Relaxed surfaces of Ti3N3Mg2O2 (I4/mmm)

Miller indices refer to the conventional cell with roughly a = 3.0 Å, c = 21.4 Å. A slab's termination, or an adsorbate's site, needn't be the most stable one. Unless it was free, the lattice is the bulk crystal's, which may come from another functional.

A (001) slab with H added as an adsorbate (HMg8N12O8Ti12), relaxed in RPBE with the first 20 atoms held:
41
Lattice="6.0221 0 0 0 6.0221 0 0 0 23.4292" pbc="T T F"
O 0 0 6.088
O 3.011 0 6.088
Mg 1.506 1.506 6.141
Mg 4.517 1.506 6.141
O 0 3.011 6.088
O 3.011 3.011 6.088
Mg 1.506 4.517 6.141
Mg 4.517 4.517 6.141
Mg 0 0 8.276
Mg 3.011 0 8.276
O 1.506 1.506 8.282
O 4.517 1.506 8.282
Mg 0 3.011 8.276
Mg 3.011 3.011 8.276
O 1.506 4.517 8.282
O 4.517 4.517 8.282
N 0 0 10.462
N 3.011 0 10.462
N 0 3.011 10.462
N 3.011 3.011 10.462
Ti 1.506 1.506 10.581
Ti 4.517 1.506 10.604
Ti 1.506 4.517 10.604
Ti 4.517 4.517 10.607
Ti 0.024 0.024 12.639
Ti 2.987 0.024 12.639
Ti 0.024 2.987 12.639
Ti 2.987 2.987 12.639
N 1.506 1.506 12.656
N 4.517 1.506 12.672
N 1.506 4.517 12.672
N 4.517 4.517 12.66
Ti 4.517 4.517 14.643
Ti 4.517 1.506 14.673
Ti 1.506 4.517 14.673
N 3.022 3.022 14.827
N 6.011 3.022 14.827
N 3.022 6.011 14.827
N 6.011 6.011 14.827
Ti 1.506 1.506 14.896
H 1.506 1.506 16.652

A (001) slab with H added as an adsorbate (HMg8N12O8Ti12), relaxed in RPBE with the first 20 atoms held:
41
Lattice="6.0221 0 0 0 6.0221 0 0 0 23.4292" pbc="T T F"
O 0 0 6.088
O 3.011 0 6.088
Mg 1.506 1.506 6.141
Mg 4.517 1.506 6.141
O 0 3.011 6.088
O 3.011 3.011 6.088
Mg 1.506 4.517 6.141
Mg 4.517 4.517 6.141
Mg 0 0 8.276
Mg 3.011 0 8.276
O 1.506 1.506 8.282
O 4.517 1.506 8.282
Mg 0 3.011 8.276
Mg 3.011 3.011 8.276
O 1.506 4.517 8.282
O 4.517 4.517 8.282
N 0 0 10.462
N 3.011 0 10.462
N 0 3.011 10.462
N 3.011 3.011 10.462
Ti 1.505 1.505 10.597
Ti 4.517 1.505 10.597
Ti 1.505 4.517 10.597
Ti 4.517 4.517 10.597
Ti 0 0 12.54
Ti 3.011 0 12.64
Ti 0 3.011 12.64
Ti 3.011 3.011 12.623
N 1.504 1.504 12.659
N 4.518 1.504 12.659
N 1.505 4.518 12.659
N 4.518 4.518 12.659
Ti 1.526 1.526 14.661
Ti 4.496 1.526 14.661
Ti 1.526 4.496 14.661
Ti 4.496 4.496 14.661
N 3.011 0 14.865
N 0 3.011 14.865
N 3.011 3.011 14.854
N 0 0 15.323
H 0 0 16.36
